Relaxed structures from a DFT study of these cases:
- a Zn vacancy near the interface of amorphous HfO2 on amorphous InGaZn4O7
- a Zn vacancy with added H near the interface of amorphous HfO2 on amorphous InGaZn4O7

They can include metastable forms and reference structures, such as a clean host or a free molecule. Learned potentials proposed many of the starting structures, and made any amorphous part.

A periodic cell (Ga11Hf40In11O157Zn43, charge +4), relaxed in r2SCAN:
262
Lattice="11 0 0 0 11 0 0 0 26.5684" pbc="T T T"
O 4.416 8.616 0.113
O 10.959 7.126 0.565
O 2.965 6.483 0.658
In 1.42 2.551 0.861
O 9.702 9.488 0.92
O 6.72 8.947 0.977
Zn 0.114 10.808 1.041
Zn 7.328 7.11 1.134
O 6.168 5.545 1.321
O 1.894 9.999 1.252
Zn 2.868 8.377 1.422
Zn 5.912 1.808 1.457
O 1.289 4.508 1.497
O 5.194 10.995 1.485
In 7.975 10.49 1.63
O 10.823 1.579 2.021
Zn 4.403 6.008 1.991
Zn 3.317 0.091 2.06
Zn 10.17 7.919 2.208
O 7.755 1.448 2.291
O 2.598 1.858 2.47
O 5.342 3.273 2.555
Zn 5.476 9.187 2.573
O 8.844 4.118 2.68
Zn 6.888 4.362 2.714
Ga 9.261 2.35 2.783
O 8.405 7.262 2.776
O 4.208 7.799 2.871
Zn 1.443 5.185 3.259
O 3.44 5.424 3.64
O 7.036 9.968 3.602
Zn 0.948 1.843 3.722
O 0.088 6.522 3.661
In 3.681 3.219 3.757
O 4.003 10.534 3.905
O 10.249 9.155 3.95
In 9.019 5.715 4.106
Zn 5.773 0.242 4.407
O 9.917 1.849 4.51
O 1.671 3.525 4.457
Zn 8.205 8.725 4.504
O 7.037 4.871 4.615
Ga 3.611 7.06 4.62
O 2.184 8.359 4.611
Ga 0.401 7.942 4.811
Zn 10.156 10.919 4.762
O 4.994 2.043 4.992
O 1.274 0.319 5.088
Ga 2.75 10.062 5.12
Zn 6.342 3.328 5.477
O 8.19 7.174 5.636
O 5.031 7.426 5.74
O 9.989 4.949 5.839
Zn 0.978 4.645 5.965
Zn 9.512 3.061 6.085
Zn 6.448 6.121 6.085
O 8.91 10.353 6.142
O 2.313 6.048 6.286
O 6.031 10.881 6.414
O 0.082 7.884 6.62
Ga 1.132 1.334 6.67
Zn 4.633 1.311 6.745
O 7.73 2.437 6.697
O 5.261 4.508 6.806
Zn 5.355 9.023 6.8
O 3.377 9.673 6.829
Ga 7.727 0.534 6.911
O 0.353 2.949 6.962
In 9.368 6.537 7.302
O 2.819 1.253 7.415
Zn 3.609 5.212 7.515
Zn 10.176 9.473 7.479
Zn 1.882 7.522 7.604
O 0.205 0.136 7.743
O 7.471 5.602 7.945
In 6.497 3.73 8.412
Ga 2.675 10.53 8.409
O 5.196 2.07 8.462
O 6.292 8.47 8.501
O 7.875 0.361 8.74
O 10.56 5.484 8.687
O 9.284 8.225 8.7
Zn 0.472 3.775 8.807
O 3.422 6.847 8.828
O 2.46 4.144 8.935
O 1.696 9.002 8.897
Zn 3.244 2.381 9.19
Zn 5.781 0.552 9.448
Zn 4.45 8.403 9.43
Ga 0.179 0.727 9.508
O 4.214 10.33 9.543
In 6.604 6.551 9.617
In 7.91 9.446 9.716
O 2.005 0.737 9.833
O 10.479 2.368 9.827
O 5.258 4.888 9.954
Ga 10.103 6.058 10.34
Zn 8.252 1.544 10.401
O 7.338 3.26 10.389
O 10.284 10.406 10.421
In 3.239 5.532 10.486
In 0.802 8.948 10.757
O 8.294 6.261 10.888
O 5.553 7.804 10.918
O 6.806 0.231 10.994
O 4.016 2.162 11.026
O 0.363 7.045 11.171
Zn 5.553 3.396 11.33
In 3.512 0.057 11.492
Zn 8.374 4.384 11.639
O 10.345 4.592 11.563
Zn 10.745 2.702 11.771
O 8.216 9.167 11.771
O 2.225 4.53 12.067
O 9.116 1.564 12.23
O 1.805 10.055 12.158
Zn 9.496 10.608 12.198
O 3.779 6.558 12.321
Zn 2.727 2.648 12.408
Zn 8.203 7.444 12.575
O 4.828 9.8 12.641
Ga 4.991 7.903 12.725
Zn 0.578 5.631 12.784
Zn 6.658 10.559 12.766
O 0.99 1.915 13.003
O 5.202 3.943 13.169
O 3.695 1.018 13.474
O 6.492 7.042 13.479
O 8.194 4.102 13.554
Zn 3.461 5.109 13.611
O 1.4 7.146 13.713
O 6.597 1.521 13.772
Ga 8.285 2.253 13.79
O 9.505 6.715 13.817
Zn 1.142 10.972 13.757
O 10.258 9.993 13.857
Zn 6.477 5.102 13.972
Zn 10.779 8.131 14.169
O 3.01 3.266 14.375
O 7.157 9.597 14.382
O 10.964 4.32 14.569
Zn 4.178 10.316 14.551
Hf 4.921 2.27 14.651
O 4.505 8.257 14.68
O 2.285 9.834 14.944
Hf 1.167 2.797 14.984
O 9.317 1.523 15.143
Hf 9.316 5.276 15.264
Hf 2.541 7.728 15.264
Hf 8.777 10.35 15.366
O 3.131 5.798 15.459
Hf 6.573 7.851 15.54
O 1.008 0.901 15.57
O 7.301 5.901 15.613
O 4.821 0.683 15.971
O 5.162 3.784 16.031
O 0.609 8.056 16.047
O 8.524 8.349 16.133
O 8.258 3.789 16.224
O 7.586 0.455 16.582
O 10.263 10.068 16.685
O 1.872 3.357 16.821
Hf 1.355 10.263 16.86
O 5.389 6.542 17.008
O 5.875 9.091 17.008
Hf 3.442 4.678 17.129
O 9.871 5.994 17.083
O 2.881 8.714 17.132
Hf 8.77 2.089 17.164
Hf 6.643 4.73 17.352
Hf 10.151 7.982 17.461
Hf 5.848 0.056 17.648
O 1.973 0.709 18.056
O 10.273 3.476 18.091
Hf 4.463 7.92 18.153
O 10.172 1.009 18.293
O 7.272 2.831 18.288
O 3.003 6.228 18.377
Hf 0.956 2.321 18.534
O 4.928 4.266 18.505
O 0.442 9.305 18.608
O 7.729 5.848 18.744
O 8.818 8.622 18.926
O 4.676 9.89 18.937
O 7.46 0.208 19.031
O 5.111 1.495 19.208
Hf 9.605 5.12 19.193
O 2.33 3.791 19.258
O 0.244 6.745 19.277
Hf 9.331 10.57 19.57
O 5.629 7.415 19.81
Hf 4.203 3.233 20.091
Hf 1.844 5.665 20.108
Hf 7.2 1.978 20.243
Hf 7.669 7.629 20.252
O 8.647 3.631 20.364
Hf 1.097 8.8 20.387
O 0.631 1.985 20.521
O 2.404 10.324 20.605
Hf 4.374 10.966 20.556
O 2.725 7.565 20.68
O 8.973 1.136 20.806
O 10.948 4.649 20.77
O 8.97 6.361 20.983
O 10.868 10.341 21.039
O 5.925 3.384 21.115
O 3.352 1.668 21.193
O 3.614 5.014 21.208
O 8.353 9.508 21.282
O 6.184 0.521 21.431
Hf 10.006 2.74 21.573
Hf 4.71 7.348 21.649
Hf 1.593 0.738 21.864
O 4.744 9.416 21.869
O 10.981 7.959 22.048
O 6.739 7.942 22.135
O 1.415 5.905 22.332
Hf 10.242 5.906 22.495
O 5.821 5.859 22.639
Hf 6.656 9.997 22.646
O 7.94 2.539 22.716
Hf 9.954 9.83 22.868
O 10.841 1.161 22.964
O 1.763 3.222 22.962
Hf 6.542 4.029 22.954
O 1.545 9.739 23.044
Hf 2.973 4.682 23.15
O 10.349 3.929 23.225
O 3.605 7.226 23.359
Hf 1.581 7.701 23.444
O 8.319 5.427 23.538
O 4.644 3.48 23.634
O 8.323 10.852 23.551
O 2.382 0.974 23.816
O 8.892 8.207 23.758
Hf 7.131 7.08 24.096
O 5.761 0.636 24.251
Hf 0.572 2.467 24.499
O 0.006 6.733 24.491
O 6.109 8.897 24.475
Hf 7.759 1.423 24.661
Hf 4.065 1.876 24.842
O 10.762 9.699 24.811
Zn 9.134 4.082 24.861
O 2.485 5.647 24.877
O 7.178 3.519 24.996
O 9.538 2.152 25.145
Hf 1.84 10.422 25.078
O 5.63 6.101 25.255
O 2.19 8.4 25.259
Hf 3.924 7.131 25.474
O 2.439 2.898 25.617
Hf 9.866 8.097 25.666
O 3.701 0.04 25.766
O 0.017 4.093 25.751
O 8.158 7.066 25.939
O 0.792 0.919 26.048
Hf 5.582 10.174 26.034
O 7.349 0.297 26.304
Zn 5.938 4.423 26.267
O 5.197 2.619 26.383
Hf 1.103 5.655 26.417

A periodic cell (Ga11Hf40In11O157Zn43), relaxed in r2SCAN:
262
Lattice="11 0 0 0 11 0 0 0 26.5684" pbc="T T T"
O 4.393 8.597 0.139
O 10.949 7.103 0.55
O 2.95 6.465 0.675
In 1.448 2.501 0.857
O 6.756 8.943 0.942
O 9.717 9.477 0.88
Zn 7.343 7.086 1.115
Zn 0.152 10.767 1.058
O 6.17 5.528 1.315
Zn 5.901 1.775 1.445
O 1.878 9.955 1.438
O 1.28 4.465 1.489
Zn 2.876 8.352 1.48
O 5.175 10.962 1.516
In 7.99 10.479 1.607
O 10.845 1.554 2.026
Zn 4.424 5.999 1.994
Zn 3.327 0.051 2.149
Zn 10.169 7.911 2.193
O 7.786 1.422 2.305
O 2.619 1.845 2.482
Zn 5.538 9.119 2.548
O 5.371 3.236 2.562
O 8.878 4.097 2.685
Zn 6.909 4.344 2.707
Ga 9.285 2.334 2.793
O 8.427 7.233 2.752
O 4.238 7.778 2.897
Zn 1.46 5.163 3.239
O 3.449 5.399 3.623
O 0.116 6.513 3.647
O 7.051 9.947 3.597
Zn 0.973 1.833 3.722
In 3.724 3.201 3.761
O 10.264 9.164 3.926
O 4.001 10.556 3.995
In 9.025 5.714 4.106
Zn 5.791 0.229 4.397
O 9.957 1.851 4.523
O 1.707 3.515 4.455
O 7.062 4.873 4.619
O 2.194 8.35 4.568
Zn 8.239 8.767 4.562
Ga 3.598 7.012 4.654
Ga 0.409 7.946 4.786
Zn 10.183 10.917 4.789
O 5.039 2.043 5.017
O 1.282 0.296 5.086
Ga 2.748 10.025 5.166
Zn 6.382 3.341 5.492
O 8.254 7.184 5.635
O 5.048 7.388 5.73
O 10.037 4.953 5.826
Zn 1.036 4.693 5.942
Zn 9.561 3.068 6.105
Zn 6.494 6.122 6.101
O 8.912 10.323 6.132
O 2.396 6.095 6.253
O 6.025 10.846 6.397
Ga 1.189 1.359 6.641
O 0.127 7.917 6.596
O 7.774 2.404 6.704
Zn 4.703 1.324 6.78
O 5.277 4.454 6.847
Zn 5.371 8.983 6.776
Ga 7.724 0.489 6.929
O 0.451 2.995 6.935
O 3.291 9.499 6.887
In 9.413 6.571 7.302
O 2.87 1.151 7.364
Zn 3.672 5.281 7.53
Zn 10.262 9.511 7.512
Zn 2 7.695 7.569
O 0.109 0.285 7.683
O 7.517 5.569 7.932
In 6.519 3.699 8.432
O 6.344 8.414 8.401
O 5.231 2.01 8.533
Ga 2.68 10.505 8.454
O 7.775 0.301 8.746
O 10.539 5.448 8.666
O 9.358 8.257 8.71
Zn 0.582 3.832 8.768
O 3.483 6.948 8.843
O 2.545 4.182 8.917
O 1.491 9.129 8.891
Zn 3.312 2.408 9.221
Ga 0.217 0.858 9.449
Zn 4.621 8.421 9.489
Zn 5.818 0.507 9.596
In 6.65 6.52 9.602
O 4.203 10.313 9.596
O 2.038 0.834 9.788
O 10.576 2.509 9.824
In 7.885 9.352 9.796
O 5.28 4.909 9.962
O 10.167 10.687 10.335
Zn 8.294 1.441 10.391
O 7.34 3.165 10.404
Ga 10.152 5.985 10.35
In 3.196 5.631 10.487
In 0.38 8.952 10.696
O 8.333 6.153 10.859
O 5.957 8.017 10.91
O 0.559 6.947 10.985
O 4.054 2.133 11.059
O 6.987 10.976 11.073
Zn 5.541 3.429 11.338
In 3.324 0.02 11.517
Zn 8.391 4.313 11.633
O 10.364 4.603 11.648
O 8.984 8.836 11.563
Zn 10.776 2.712 11.78
O 2.245 4.548 12.046
O 1.548 10.076 12.05
O 3.875 6.622 12.24
Zn 9.431 10.636 12.198
O 9.11 1.605 12.252
Zn 2.757 2.687 12.422
Zn 8.244 7.4 12.554
Ga 5.075 7.944 12.63
O 4.709 9.804 12.608
Zn 0.653 5.695 12.738
Zn 6.434 10.757 12.901
O 1.009 1.942 13.019
O 5.198 3.973 13.177
O 3.67 1.023 13.475
O 6.535 7.058 13.452
O 8.187 4.119 13.563
Zn 3.512 5.191 13.568
O 1.384 7.205 13.687
Zn 1.04 10.986 13.738
O 6.559 1.589 13.768
Ga 8.278 2.28 13.812
O 9.518 6.714 13.874
O 10.202 10.04 13.881
Zn 6.488 5.123 13.966
Zn 10.762 8.17 14.185
O 7.157 9.6 14.296
O 3.009 3.303 14.39
Zn 4.099 10.317 14.575
Hf 4.86 2.297 14.666
O 10.933 4.296 14.659
O 4.518 8.262 14.683
O 2.204 9.852 14.917
Hf 1.178 2.81 15.001
O 9.28 1.535 15.159
Hf 2.522 7.761 15.225
Hf 9.314 5.292 15.298
O 3.111 5.829 15.438
Hf 8.734 10.356 15.361
Hf 6.521 7.86 15.511
O 0.965 0.953 15.627
O 7.269 5.915 15.623
O 4.786 0.703 15.981
O 5.147 3.796 16.038
O 0.619 8.029 16.084
O 8.463 8.378 16.125
O 8.225 3.802 16.244
O 7.539 0.481 16.565
O 10.232 10.061 16.642
O 1.898 3.378 16.845
Hf 1.312 10.276 16.847
O 5.346 6.539 17.011
O 5.858 9.104 16.997
Hf 3.437 4.723 17.104
O 9.833 6.042 17.117
O 2.873 8.753 17.134
Hf 8.752 2.095 17.18
Hf 6.623 4.732 17.364
Hf 10.097 8.043 17.422
Hf 5.834 0.066 17.649
O 1.948 0.71 18.062
O 10.274 3.527 18.071
Hf 4.427 7.934 18.141
O 10.141 1.048 18.311
O 7.25 2.834 18.308
O 2.982 6.231 18.387
Hf 0.921 2.328 18.523
O 4.901 4.264 18.507
O 0.352 9.363 18.618
O 7.693 5.835 18.756
O 8.773 8.636 18.925
O 4.681 9.884 18.942
O 7.455 0.223 19.027
O 5.085 1.488 19.206
Hf 9.583 5.126 19.187
O 2.296 3.778 19.305
O 0.275 6.807 19.344
Hf 9.336 10.588 19.552
O 5.605 7.426 19.813
Hf 4.184 3.225 20.082
Hf 1.835 5.657 20.122
Hf 7.191 1.968 20.271
Hf 7.643 7.651 20.267
O 8.634 3.625 20.366
Hf 1.048 8.754 20.364
O 0.609 1.976 20.518
O 2.374 10.302 20.557
Hf 4.343 10.952 20.552
O 2.71 7.565 20.692
O 8.959 1.109 20.833
O 10.925 4.654 20.76
O 8.958 6.38 20.967
O 10.854 10.321 21.043
O 5.898 3.379 21.119
O 3.325 1.651 21.186
O 3.608 5.023 21.211
O 8.331 9.499 21.288
O 6.151 0.506 21.43
Hf 9.985 2.728 21.567
Hf 4.684 7.336 21.651
Hf 1.571 0.704 21.836
O 4.699 9.415 21.881
O 6.699 7.954 22.148
O 10.952 7.96 22.06
O 1.399 5.902 22.334
Hf 10.217 5.884 22.485
O 5.78 5.851 22.641
O 7.894 2.521 22.697
Hf 6.595 10.008 22.684
Hf 9.884 9.83 22.841
O 10.835 1.14 22.952
O 1.758 3.244 22.974
Hf 6.541 4.028 22.967
O 1.614 9.716 23.009
O 10.318 3.915 23.211
Hf 2.976 4.68 23.157
O 3.58 7.219 23.368
Hf 1.556 7.697 23.438
O 8.289 5.438 23.489
O 4.633 3.462 23.64
O 8.281 10.851 23.561
O 2.359 0.977 23.791
O 8.847 8.216 23.763
Hf 7.101 7.058 24.089
O 5.731 0.592 24.24
Hf 0.555 2.454 24.485
O 10.979 6.711 24.478
O 6.066 8.874 24.499
Hf 7.751 1.454 24.664
O 10.767 9.66 24.747
Hf 4.059 1.858 24.849
Zn 9.135 4.094 24.884
O 2.473 5.634 24.89
O 7.172 3.532 24.989
Hf 1.832 10.412 25.015
O 9.539 2.096 25.122
O 5.598 6.09 25.256
O 2.16 8.392 25.262
Hf 3.904 7.133 25.488
O 2.41 2.877 25.609
Hf 9.853 8.077 25.644
O 10.994 4.084 25.743
O 3.668 0.005 25.76
O 8.169 7.01 25.912
O 0.803 0.867 26.05
Hf 5.561 10.156 26.065
O 7.305 0.334 26.317
Zn 5.91 4.388 26.272
O 5.137 2.583 26.381
Hf 1.092 5.627 26.419

A periodic cell (Ga11Hf40In11O157Zn43, charge +1, net moment 1 μB), relaxed in r2SCAN:
262
Lattice="11 0 0 0 11 0 0 0 26.5684" pbc="T T T"
O 4.388 8.606 0.173
O 10.981 7.074 0.53
O 2.986 6.441 0.68
In 1.497 2.443 0.895
O 6.785 8.918 0.924
O 9.749 9.436 0.889
Zn 7.343 7.05 1.071
Zn 0.201 10.717 1.065
O 6.193 5.488 1.315
Zn 5.889 1.758 1.468
O 1.311 4.416 1.512
Zn 2.887 8.304 1.517
O 5.185 10.934 1.535
O 1.876 9.893 1.579
In 8.008 10.458 1.566
O 10.874 1.499 2.045
Zn 4.438 5.919 1.997
Zn 10.203 7.843 2.178
Zn 3.354 10.989 2.206
O 7.789 1.375 2.287
O 2.635 1.775 2.526
Zn 5.543 9.077 2.5
O 5.37 3.203 2.609
O 8.899 4.021 2.663
Zn 6.924 4.291 2.69
O 8.45 7.141 2.735
Ga 9.298 2.257 2.781
O 4.282 7.706 2.92
Zn 1.482 5.072 3.287
O 3.463 5.32 3.63
O 7.075 9.874 3.604
O 0.103 6.409 3.674
Zn 0.972 1.708 3.755
In 3.738 3.111 3.809
O 10.22 9.053 3.998
In 9.057 5.584 4.096
O 4.003 10.457 4.051
Zn 8.172 8.481 4.306
Zn 5.806 0.052 4.499
O 9.895 1.725 4.522
O 1.703 3.396 4.496
O 7.1 4.774 4.632
Ga 3.619 6.948 4.635
O 2.178 8.248 4.565
Ga 0.399 7.836 4.822
Zn 10.065 10.798 4.825
O 5.08 1.884 5.024
O 1.234 0.19 5.124
Ga 2.707 9.927 5.169
Zn 6.382 3.227 5.436
O 8.27 7.086 5.611
O 5.017 7.326 5.806
O 10.003 4.793 5.86
Zn 0.99 4.51 5.977
Zn 9.504 2.899 6.104
Zn 6.458 6.026 6.084
O 2.326 5.939 6.172
O 9.046 10.414 6.439
O 6.032 10.689 6.549
O 0.165 7.786 6.649
Ga 1.164 1.204 6.7
Zn 4.697 1.249 6.797
O 7.729 2.307 6.798
O 5.252 4.32 6.754
O 3.189 9.403 6.909
O 0.328 2.784 7.001
Zn 5.247 8.861 6.982
Ga 7.683 0.427 7.1
In 9.352 6.38 7.267
O 2.867 1.121 7.388
Zn 3.627 5.102 7.377
Zn 2.045 7.517 7.522
Zn 10.292 9.321 7.527
O 0.49 10.873 7.857
O 7.387 5.594 7.96
In 6.499 3.643 8.385
O 5.2 1.975 8.523
Ga 2.594 10.442 8.462
O 3.538 6.676 8.638
O 10.521 5.449 8.734
Zn 0.396 3.722 8.832
O 9.412 8 8.768
O 6.166 8.33 8.801
O 2.382 4.049 8.894
O 7.706 0.184 8.975
Zn 3.243 2.31 9.162
O 1.948 8.778 9.191
O 4.188 10.29 9.515
Zn 5.737 0.413 9.56
Ga 0.197 0.631 9.572
In 7.979 9.183 9.632
In 6.329 6.4 9.685
Zn 4.149 8.349 9.667
O 10.428 2.25 9.778
O 2.007 0.695 9.864
O 5.227 4.628 9.939
O 7.47 3.362 10.29
In 3.3 5.408 10.339
Ga 9.945 6.238 10.271
O 10.298 10.27 10.417
Zn 8.098 1.56 10.486
O 8.111 6.4 10.896
In 0.892 8.911 10.946
O 3.77 2.268 11.086
O 4.626 7.07 11.114
O 6.311 1.033 11.295
Zn 5.611 3.003 11.37
O 10.271 4.622 11.41
O 10.995 7.167 11.442
In 3.517 0.151 11.565
Zn 8.31 4.487 11.606
Zn 10.579 2.708 11.69
O 7.916 9.34 11.677
O 2.326 4.937 12.145
O 4.923 9.68 12.146
Zn 9.374 10.597 12.114
O 1.757 10.23 12.237
O 9.03 1.551 12.259
Zn 2.496 2.89 12.318
O 2.545 7.798 12.544
Zn 8.044 7.618 12.598
Zn 0.43 5.563 12.706
Ga 4.767 8.001 12.777
Zn 6.452 10.738 12.785
O 0.856 2.095 12.968
O 5.18 3.961 13.137
O 6.295 7.088 13.442
O 8.207 4.182 13.523
O 3.928 0.834 13.559
O 1.749 7.495 13.576
Zn 3.551 4.972 13.743
Zn 1.002 0.01 13.839
Ga 8.306 2.342 13.847
O 9.365 6.845 13.82
O 10.17 10.009 13.756
Zn 6.459 5.122 13.948
O 6.641 1.637 14.014
Zn 10.672 8.194 14.221
O 2.921 3.163 14.33
O 7.122 9.642 14.327
O 10.971 4.562 14.469
Hf 4.87 2.252 14.682
O 4.393 8.389 14.674
Zn 4.007 10.385 14.848
Hf 1.061 2.888 14.955
O 2.113 9.804 15.134
O 9.391 1.627 15.165
Hf 9.275 5.398 15.29
Hf 8.738 10.365 15.339
O 3.084 5.854 15.378
Hf 6.487 7.924 15.523
O 1 1.034 15.59
O 7.245 5.969 15.579
Hf 2.537 7.802 15.665
O 0.556 7.617 15.878
O 5.079 3.897 15.987
O 8.441 8.418 16.137
O 4.759 0.824 16.158
O 8.252 3.851 16.186
O 10.389 9.915 16.42
O 7.623 0.476 16.577
O 1.776 3.51 16.77
O 5.327 6.677 16.969
O 5.788 9.186 16.97
Hf 1.313 10.52 16.974
Hf 3.396 4.732 17.101
O 9.762 6.08 17.145
Hf 8.788 2.144 17.175
Hf 6.607 4.749 17.332
Hf 10.134 8.079 17.419
O 2.799 8.884 17.37
Hf 5.894 0.144 17.703
O 2.054 0.931 18.107
O 10.218 3.554 18.064
O 10.241 1.018 18.178
O 2.963 6.343 18.233
Hf 4.486 8.002 18.243
O 7.254 2.89 18.268
Hf 0.92 2.464 18.532
O 4.891 4.326 18.473
O 0.307 9.495 18.611
O 7.63 5.836 18.723
O 8.781 8.695 18.864
O 7.52 0.316 19.031
O 4.796 9.944 19.004
O 5.139 1.55 19.239
O 2.333 3.905 19.2
Hf 9.504 5.16 19.179
O 0.344 6.967 19.283
Hf 9.395 10.648 19.545
O 5.649 7.465 19.833
Hf 4.207 3.294 20.079
Hf 1.835 5.744 20.095
Hf 7.214 2.022 20.306
Hf 7.678 7.769 20.291
Hf 1.087 8.822 20.342
O 8.638 3.684 20.364
O 0.633 2.072 20.51
O 2.406 10.376 20.523
Hf 4.369 0.033 20.58
O 2.781 7.627 20.598
O 10.946 4.748 20.69
O 9.018 1.177 20.796
O 8.984 6.459 20.902
O 10.898 10.391 21.038
O 5.91 3.461 21.101
O 3.334 1.737 21.174
O 3.597 5.065 21.17
O 8.391 9.543 21.248
O 6.182 0.558 21.446
Hf 10.004 2.787 21.573
Hf 4.704 7.413 21.68
Hf 1.585 0.764 21.823
O 4.694 9.487 21.91
O 10.973 8.023 22.023
O 6.714 8.037 22.157
O 1.419 5.974 22.285
Hf 10.22 5.943 22.464
O 7.884 2.561 22.644
O 5.761 5.913 22.646
Hf 9.892 9.88 22.83
Hf 6.565 10.085 22.754
O 10.854 1.203 22.929
O 1.771 3.313 23.002
Hf 6.568 4.09 22.967
O 1.659 9.752 22.975
Hf 3 4.738 23.139
O 10.321 3.99 23.187
O 8.28 5.507 23.409
O 3.567 7.252 23.356
Hf 1.547 7.742 23.44
O 8.294 10.909 23.535
O 4.647 3.507 23.644
O 2.37 1.025 23.774
O 8.845 8.278 23.764
Hf 7.111 7.092 24.086
O 5.735 0.589 24.22
O 10.968 6.74 24.424
Hf 0.57 2.487 24.498
O 6.034 8.885 24.516
Hf 7.774 1.508 24.67
O 10.801 9.665 24.713
Hf 4.074 1.903 24.861
Zn 9.16 4.155 24.884
O 2.474 5.664 24.884
O 7.212 3.585 24.958
Hf 1.859 10.443 24.977
O 9.565 2.099 25.091
O 5.61 6.121 25.261
O 2.178 8.429 25.259
Hf 3.913 7.159 25.493
O 2.414 2.892 25.643
Hf 9.878 8.081 25.625
O 10.994 4.111 25.73
O 3.673 0.029 25.757
O 8.212 6.988 25.886
O 0.831 0.851 26.064
Hf 5.554 10.171 26.083
O 7.316 0.329 26.288
Zn 5.928 4.385 26.251
O 5.166 2.566 26.378
Hf 1.135 5.586 26.451
